Relaxed surfaces of TiPb6O8 (P21/c)

Miller indices refer to the conventional cell with roughly a = 18.9 Å, b = 5.5 Å, c = 5.6 Å, beta = 94.7°. A slab's termination, or an adsorbate's site, needn't be the most stable one. Unless it was free, the lattice is the bulk crystal's, which may come from another functional.

A (100) slab (16 O, 12 Pb and 2 Ti atoms), relaxed in r2SCAN with the first 10 atoms held:
30
Lattice="5.4492 0 0 0 5.5066 0 0 0 30.8156" pbc="T T F"
Pb 5.444 1.25 11.929
Pb 2.73 4.003 11.929
Pb 2.734 1.086 15.413
Pb 5.44 3.839 15.413
O 1.362 2.461 16.631
O 1.362 5.215 16.631
O 4.087 2.461 16.661
O 4.087 5.214 16.661
Pb 0.008 1.085 17.877
Pb 2.716 3.838 17.877
Pb 0.006 0.216 7.369
Pb 2.719 2.97 7.369
O 2.146 0.777 7.783
O 0.578 3.531 7.783
O 3.824 2.313 9.221
O 4.35 5.066 9.221
Ti 2.726 0.726 9.642
Ti 5.448 3.479 9.642
O 1.097 1.89 10.066
O 1.628 4.644 10.066
O 3.312 0.677 11.5
O 4.862 3.43 11.5
Pb 2.728 1.084 21.001
Pb 5.446 3.837 21.001
O 1.363 2.461 22.227
O 4.087 2.461 22.238
O 1.362 5.214 22.227
O 4.087 5.214 22.238
Pb 0.003 1.084 23.465
Pb 2.721 3.838 23.465

A (100) slab (16 O, 12 Pb and 2 Ti atoms), relaxed in r2SCAN with the first 14 atoms held:
30
Lattice="5.4492 0 0 0 5.5066 0 0 0 31.1755" pbc="T T F"
Pb 0.005 0.198 13.298
Pb 2.719 2.951 13.298
O 2.132 0.773 13.733
O 0.592 3.526 13.733
O 3.825 2.308 15.157
O 4.349 5.061 15.157
Ti 2.725 0.724 15.588
Ti 0 3.477 15.588
O 1.101 1.893 16.019
O 1.624 4.646 16.019
O 3.317 0.674 17.443
O 4.857 3.428 17.443
Pb 5.444 1.25 17.877
Pb 2.73 4.003 17.877
Pb 5.441 0.362 7.349
Pb 2.733 3.116 7.349
O 1.362 1.739 8.568
O 4.087 1.739 8.596
O 1.363 4.492 8.568
O 4.087 4.492 8.596
Pb 2.716 0.361 9.816
Pb 0.008 3.115 9.816
Pb 2.733 1.086 21.36
Pb 5.441 3.839 21.36
O 1.362 2.461 22.58
O 4.087 2.461 22.608
O 1.362 5.215 22.58
O 4.087 5.215 22.608
Pb 0.008 1.085 23.827
Pb 2.717 3.838 23.827
